Relaxed structures from a DFT study of gaseous TiCl3(NHMe); name: trichloro(methylamido)titanium

They can include metastable forms and fragments. An ion may have rearranged or come apart. Learned potentials proposed many of the starting structures.

The neutral form of TiCl3(NHMe) (1 C, 3 Cl, 4 H, 1 N and 1 Ti atoms, singlet), relaxed in ωB97X-D3(BJ):
10
pbc="F F F"
Ti 0.844 1.105 -0.289
Cl 0.311 2.984 -1.257
Cl 1.552 1.358 1.772
Cl 2.327 -0.056 -1.416
C -0.702 -1.222 0.376
N -0.677 0.11 -0.214
H 0.297 -1.486 0.732
H -1.003 -1.97 -0.362
H -1.383 -1.257 1.231
H -1.567 0.434 -0.573

The cation of TiCl3(NHMe) (1 C, 3 Cl, 4 H, 1 N and 1 Ti atoms, charge +1, doublet), relaxed in ωB97X-D3(BJ):
10
pbc="F F F"
Ti 1.006 1.217 -0.303
Cl 0.389 3.009 -1.255
Cl 1.584 1.444 1.728
Cl 2.332 0.018 -1.45
C -0.724 -1.262 0.394
N -0.685 0.043 -0.179
H 0.247 -1.563 0.782
H -1.072 -1.976 -0.37
H -1.486 -1.284 1.189
H -1.591 0.353 -0.536

The anion of TiCl3(NHMe) (1 C, 3 Cl, 4 H, 1 N and 1 Ti atoms, charge -1, doublet), relaxed in ωB97X-D3(BJ):
10
pbc="F F F"
Ti 0.975 1.093 0.158
Cl 0.754 3.254 -0.654
Cl 1.118 1.055 2.475
Cl 2.733 0.007 -0.895
C -0.842 -1.256 -0.095
N -0.624 0.163 -0.282
H 0.094 -1.729 0.219
H -1.158 -1.761 -1.021
H -1.59 -1.474 0.682
H -1.458 0.648 -0.587

The neutral form of TiCl2(NHMe) (1 C, 2 Cl, 4 H, 1 N and 1 Ti atoms, doublet), relaxed in ωB97X-D3(BJ):
9
pbc="F F F"
Ti -1.553 -0.299 0.423
Cl -2.55 1.379 -0.65
Cl -2.537 -1.851 1.676
C 1.216 0.424 -0.466
N 0.294 -0.434 0.27
H 0.659 1.223 -0.959
H 1.753 -0.137 -1.238
H 1.949 0.888 0.202
H 0.77 -1.194 0.744

The cation of TiCl2(NHMe) (1 C, 2 Cl, 4 H, 1 N and 1 Ti atoms, charge +1, singlet), relaxed in ωB97X-D3(BJ):
9
pbc="F F F"
Ti 0.887 -0.868 1.076
Cl 0.417 -2.798 1.838
Cl 2.77 -0.418 0.186
C -0.531 0.984 -0.742
N -0.5 -0.118 0.232
H -1.226 1.751 -0.393
H -0.864 0.605 -1.71
H 0.462 1.418 -0.847
H -1.415 -0.556 0.36

The anion of TiCl2(NHMe) (1 C, 2 Cl, 4 H, 1 N and 1 Ti atoms, charge -1, triplet), relaxed in ωB97X-D3(BJ):
9
pbc="F F F"
Ti -1.624 -0.244 0.399
Cl -2.955 1.431 -0.608
Cl -2.634 -1.949 1.73
C 1.323 0.402 -0.465
N 0.339 -0.394 0.233
H 0.824 1.229 -0.981
H 1.875 -0.163 -1.236
H 2.075 0.854 0.204
H 0.777 -1.166 0.723
